Relaxed crystal structures

Sr3Al2O5Cl2 (I4/mmm), no spin, relaxed in r2SCAN:
{"group": "I4/mmm", "cell": {"a": 3.798, "c": 24.605}, "sites": [["Sr", "2a", 0, 0, 0], ["Sr", "4e", 0, 0, 0.1512], ["Al", "4e", 0, 0, 0.4275], ["O", "2b", 0, 0, 0.5], ["O", "8g", 0, 0.5, 0.0844], ["Cl", "4e", 0, 0, 0.2989]]}

Sr3Cu2O7 (I4/mmm), relaxed in r2SCAN:
{"group": "I4/mmm", "cell": {"a": 3.853, "c": 19.787}, "sites": [["Sr", "2a", 0, 0, 0], ["Sr", "4e", 0, 0, 0.1809], ["Cu", "4e", 0, 0, 0.4027], ["O", "2b", 0, 0, 0.5], ["O", "8g", 0, 0.5, 0.0949], ["O", "4e", 0, 0, 0.3071]]}

Sr3Pd2O7 (I4/mmm), relaxed in r2SCAN:
{"group": "I4/mmm", "cell": {"a": 3.965, "c": 20.24}, "sites": [["Sr", "2a", 0, 0, 0], ["Sr", "4e", 0, 0, 0.1809], ["Pd", "4e", 0, 0, 0.3986], ["O", "2b", 0, 0, 0.5], ["O", "8g", 0, 0.5, 0.0931], ["O", "4e", 0, 0, 0.3013]]}

Ba3Pd2O7 (I4/mmm), relaxed in r2SCAN:
{"group": "I4/mmm", "cell": {"a": 4.074, "c": 21.164}, "sites": [["Ba", "2a", 0, 0, 0], ["Ba", "4e", 0, 0, 0.1822], ["Pd", "4e", 0, 0, 0.4032], ["O", "2b", 0, 0, 0.5], ["O", "8g", 0, 0.5, 0.0957], ["O", "4e", 0, 0, 0.309]]}

Sr3Rh2O5Cl2 (I4/mmm), relaxed in r2SCAN:
{"group": "I4/mmm", "cell": {"a": 3.999, "c": 24.052}, "sites": [["Sr", "2a", 0, 0, 0], ["Sr", "4e", 0, 0, 0.1577], ["Rh", "4e", 0, 0, 0.4164], ["O", "2b", 0, 0, 0.5], ["O", "8g", 0, 0.5, 0.0932], ["Cl", "4e", 0, 0, 0.295]]}

K3Os2O7 (I4/mmm), relaxed in r2SCAN:
{"group": "I4/mmm", "cell": {"a": 3.877, "c": 21.168}, "sites": [["K", "2a", 0, 0, 0], ["K", "4e", 0, 0, 0.1903], ["Os", "4e", 0, 0, 0.4069], ["O", "2b", 0, 0, 0.5], ["O", "8g", 0, 0.5, 0.0917], ["O", "4e", 0, 0, 0.3194]]}

Na3Os2O7 (I4/mmm), relaxed in r2SCAN:
{"group": "I4/mmm", "cell": {"a": 3.822, "c": 19.662}, "sites": [["Na", "2a", 0, 0, 0], ["Na", "4e", 0, 0, 0.1922], ["Os", "4e", 0, 0, 0.4012], ["O", "2b", 0, 0, 0.5], ["O", "8g", 0, 0.5, 0.0962], ["O", "4e", 0, 0, 0.3072]]}

K3Ir2O7 (I4/mmm), relaxed in r2SCAN:
{"group": "I4/mmm", "cell": {"a": 3.935, "c": 20.933}, "sites": [["K", "2a", 0, 0, 0], ["K", "4e", 0, 0, 0.1873], ["Ir", "4e", 0, 0, 0.4064], ["O", "2b", 0, 0, 0.5], ["O", "8g", 0, 0.5, 0.0919], ["O", "4e", 0, 0, 0.3182]]}
